Relaxed structures: P21/m ZrS3(001) on I4/mmm OsAl2(101)

3 cells of ZrS3(001) on 4 of OsAl2(101), with [1-10] along [010]; the film is strained by +0.0% and −0.5% in the plane and +0.4% along its normal. The learned potential PET-MAD placed the film on the substrate, for up to three pairs of terminations. DFT then relaxed up to 6 Å on each side of the interface, with the rest of the substrate held and the rest of the film rigid, and the same atoms of each slab alone.

The interface (64 Al, 32 Os, 54 S and 18 Zr atoms), relaxed in r2SCAN+rVV10:
168
Lattice="-6.2982 0 0 0 -8.8632 0 0 0 61.44" pbc="T T F"
Al -4.724 -8.099 6.558
Al -1.575 -8.099 6.558
Al -3.149 -3.668 6.558
Al 0 -3.668 6.558
Os -4.722 -5.385 7.541
Os -1.573 -5.385 7.541
Os -6.297 -0.953 7.541
Os -3.147 -0.953 7.541
Al -6.297 -7.187 8.479
Al -3.148 -7.187 8.479
Al -4.722 -2.756 8.479
Al -1.573 -2.756 8.479
Al -6.297 -4.737 9.393
Al -3.148 -4.737 9.393
Al -4.723 -0.305 9.393
Al -1.573 -0.305 9.393
Os -4.723 -6.543 10.478
Os -1.574 -6.543 10.478
Os -6.297 -2.111 10.478
Os -3.148 -2.111 10.478
Al -6.297 -8.357 11.433
Al -3.148 -8.357 11.433
Al -4.723 -3.925 11.433
Al -1.574 -3.925 11.433
Al -3.149 -5.891 12.409
Al 0 -5.891 12.409
Al -4.724 -1.46 12.409
Al -1.575 -1.46 12.409
Os -4.724 -7.7 13.406
Os -1.575 -7.7 13.406
Os -3.149 -3.269 13.406
Os 0 -3.269 13.406
Al -4.724 -5.078 14.402
Al -1.575 -5.078 14.402
Al -3.149 -0.646 14.402
Al 0 -0.646 14.402
Al -3.149 -7.01 15.352
Al 0 -7.01 15.352
Al -4.724 -2.578 15.352
Al -1.575 -2.578 15.352
Os -4.724 -8.819 16.349
Os -1.575 -8.819 16.349
Os -3.149 -4.388 16.349
Os 0 -4.388 16.349
Al -4.724 -6.197 17.346
Al -1.575 -6.197 17.346
Al -3.149 -1.765 17.346
Al 0 -1.765 17.346
Al -3.149 -8.129 18.296
Al 0 -8.129 18.296
Al -4.724 -3.697 18.296
Al -1.575 -3.697 18.296
Os -3.149 -5.507 19.293
Os 0 -5.507 19.293
Os -4.724 -1.075 19.293
Os -1.575 -1.075 19.293
Al -4.724 -7.316 20.29
Al -1.575 -7.316 20.29
Al -3.149 -2.884 20.29
Al 0 -2.884 20.29
Al -4.724 -4.816 21.24
Al -1.575 -4.816 21.24
Al -3.149 -0.385 21.24
Al 0 -0.385 21.24
Os -3.149 -6.625 22.236
Os 0 -6.625 22.236
Os -4.724 -2.194 22.236
Os -1.575 -2.194 22.236
Al -4.724 -8.435 23.233
Al -1.575 -8.435 23.233
Al -3.149 -4.003 23.233
Al 0 -4.003 23.233
Al -4.725 -5.941 24.19
Al -1.578 -5.941 24.19
Al -3.147 -1.507 24.193
Al -0.003 -1.511 24.191
Os -3.148 -7.748 25.171
Os -0.004 -7.747 25.193
Os -4.725 -3.325 25.175
Os -1.576 -3.326 25.181
Al -3.159 -5.134 26.187
Al -0.013 -5.134 26.199
Al -4.726 -0.678 26.189
Al -1.564 -0.692 26.205
Al -6.273 -2.642 27.13
Al -3.175 -2.627 27.133
Al -4.724 -7.062 27.16
Al -1.585 -7.083 27.169
Os -4.746 -4.476 28.078
Os -1.61 -4.445 28.084
Os -6.261 -0.034 28.122
Os -3.149 -0.037 28.062
Al -3.178 -6.249 29.107
Al -0.035 -6.189 29.124
Al -1.475 -1.747 29.146
Al -4.744 -1.718 29.276
S -1.748 -3.621 30.319
S -4.713 -3.68 30.378
S -3.005 -0.633 30.359
S -6.207 -0.423 30.666
S -3.723 -6.833 31.236
S -0.313 -5.904 31.371
Zr -0.109 -3.472 32.21
Zr -4.273 -0.281 32.452
Zr -2.137 -6.272 32.973
S -2.191 -1.855 33.316
S -0.071 -7.819 33.543
S -4.239 -4.806 33.507
S -5.336 -1.899 34.184
S -3.273 -7.9 34.502
S -1.006 -4.633 34.453
Zr -5.311 -6.308 35.321
Zr -3.211 -3.353 35.321
Zr -1.112 -0.399 35.321
S -5.521 -8.372 36.904
S -0.91 -7.184 36.886
S -3.422 -5.417 36.904
S -5.109 -4.23 36.886
S -1.322 -2.463 36.904
S -3.009 -1.275 36.886
S -3.101 -7.864 39.945
S -1.002 -4.909 39.945
S -5.2 -1.955 39.945
S -5.613 -6.098 39.961
S -3.514 -3.144 39.961
S -1.414 -0.189 39.961
Zr -1.214 -6.979 41.529
Zr -5.413 -4.024 41.529
Zr -3.313 -1.07 41.529
S -5.41 -8.455 42.431
S -3.311 -5.5 42.431
S -1.211 -2.546 42.431
S -2.262 -8.456 43.401
S -0.163 -5.502 43.401
S -4.361 -2.547 43.401
Zr -4.359 -6.977 44.304
Zr -2.26 -4.023 44.304
Zr -0.16 -1.069 44.304
S -6.256 -7.854 45.869
S -2.47 -6.087 45.887
S -4.157 -4.899 45.869
S -0.371 -3.132 45.887
S -2.058 -1.945 45.869
S -4.569 -0.178 45.887
S -2.15 -8.534 48.928
S -4.662 -6.768 48.944
S -0.05 -5.579 48.928
S -2.562 -3.813 48.944
S -4.249 -2.625 48.928
S -0.463 -0.859 48.944
Zr -0.262 -7.648 50.512
Zr -4.461 -4.694 50.512
Zr -2.362 -1.739 50.512
S -2.361 -6.172 51.421
S -0.262 -3.217 51.421
S -4.46 -0.263 51.421
S -5.51 -6.171 52.377
S -3.411 -3.217 52.377
S -1.311 -0.263 52.377
Zr -3.411 -7.647 53.291
Zr -1.312 -4.693 53.291
Zr -5.511 -1.738 53.291
S -5.306 -8.525 54.863
S -1.524 -6.765 54.874
S -3.207 -5.57 54.863
S -5.723 -3.811 54.874
S -1.107 -2.616 54.863
S -3.623 -0.856 54.874

The strained slab of P21/m ZrS3(001) alone (54 S and 18 Zr atoms), relaxed in r2SCAN+rVV10:
72
Lattice="-6.2982 0 0 0 -8.8632 0 0 0 38.4" pbc="T T F"
S -2.409 -8.447 7.255
S -4.097 -7.246 7.261
S -0.31 -5.492 7.255
S -1.997 -4.292 7.26
S -4.508 -2.538 7.255
S -6.196 -1.337 7.26
Zr -2.201 -6.37 8.83
Zr -0.102 -3.416 8.83
Zr -4.301 -0.462 8.83
S -0.102 -7.848 9.731
S -4.3 -4.893 9.731
S -2.201 -1.939 9.731
S -3.251 -7.848 10.705
S -1.152 -4.893 10.705
S -5.351 -1.939 10.705
Zr -5.351 -6.371 11.605
Zr -3.251 -3.417 11.605
Zr -1.152 -0.463 11.605
S -5.561 -8.435 13.188
S -0.95 -7.248 13.17
S -3.462 -5.481 13.188
S -5.149 -4.293 13.17
S -1.362 -2.526 13.188
S -3.05 -1.339 13.17
S -3.141 -7.927 16.229
S -5.653 -6.162 16.245
S -1.042 -4.973 16.229
S -3.554 -3.207 16.245
S -5.241 -2.019 16.229
S -1.454 -0.253 16.245
Zr -1.254 -7.042 17.813
Zr -5.453 -4.088 17.813
Zr -3.353 -1.133 17.813
S -5.45 -8.518 18.715
S -3.351 -5.564 18.715
S -1.251 -2.61 18.715
S -2.302 -8.52 19.685
S -0.203 -5.565 19.685
S -4.401 -2.611 19.685
Zr -4.399 -7.041 20.588
Zr -2.3 -4.087 20.588
Zr -0.2 -1.132 20.588
S -6.297 -7.917 22.153
S -2.51 -6.151 22.171
S -4.197 -4.963 22.153
S -0.411 -3.196 22.171
S -2.098 -2.009 22.153
S -4.61 -0.242 22.171
S -2.19 -8.597 25.212
S -4.702 -6.832 25.228
S -0.09 -5.643 25.212
S -2.602 -3.877 25.228
S -4.289 -2.688 25.212
S -0.503 -0.923 25.228
Zr -0.302 -7.712 26.796
Zr -4.501 -4.757 26.796
Zr -2.402 -1.803 26.796
S -2.401 -6.235 27.705
S -0.302 -3.281 27.705
S -4.5 -0.327 27.705
S -5.55 -6.235 28.66
S -3.451 -3.281 28.66
S -1.351 -0.326 28.66
Zr -3.451 -7.711 29.575
Zr -1.352 -4.756 29.575
Zr -5.551 -1.802 29.575
S -5.346 -8.588 31.147
S -3.247 -5.634 31.147
S -1.147 -2.679 31.147
S -1.564 -6.829 31.157
S -5.763 -3.874 31.157
S -3.663 -0.92 31.157
